Relaxed structures: ZnSe/AlP on GaAs0.75P0.25(110)

Each layer is strained to the substrate's lattice, and an alloy is one quasirandom cell.

Bulk ZnSe, strained in its (110) plane (ZnSe), relaxed in r2SCAN+rVV10:
{"group": "Imm2", "cell": {"a": 3.958, "b": 4.021, "c": 5.597}, "sites": [["Se", "2b", 0, 0.5, 0.2487], ["Zn", "2a", 0, 0, 0.0013]]}

Bulk AlP, strained in its (110) plane (AlP), relaxed in r2SCAN+rVV10:
{"group": "Imm2", "cell": {"a": 3.811, "b": 3.958, "c": 5.597}, "sites": [["Al", "2a", 0, 0, 0.2524], ["P", "2b", 0, 0.5, 0.4976]]}

A superlattice of the two layers (8 Al, 8 P, 8 Se and 8 Zn atoms), relaxed in r2SCAN:
32
Lattice="3.9577 0 0 0 5.597 0 0 0 31.3257" pbc="T T T"
Zn 0 0.061 0.886
Se 1.979 4.158 0.999
Se 0 1.318 3.005
Zn 1.979 2.736 3.013
Se 1.979 4.124 5.021
Zn 0 5.542 5.023
Se 0 1.324 7.039
Zn 1.979 2.742 7.038
Se 1.979 4.123 9.052
Zn 0 5.541 9.055
Se 0 1.326 11.069
Zn 1.979 2.743 11.068
Se 1.979 4.118 13.082
Zn 0 5.535 13.076
Se 0 1.362 15.084
Zn 1.979 2.86 15.197
P 1.979 4.261 17.052
Al 0 5.576 17.097
P 0 1.474 18.937
Al 1.979 2.842 18.943
Al 0 0.042 20.843
P 1.979 4.267 20.849
P 0 1.47 22.745
Al 1.979 2.841 22.752
Al 0 0.043 24.649
P 1.979 4.268 24.656
P 0 1.467 26.552
Al 1.979 2.84 26.559
Al 0 0.043 28.46
P 1.979 4.271 28.466
Al 1.979 2.777 30.308
P 0 1.46 30.354
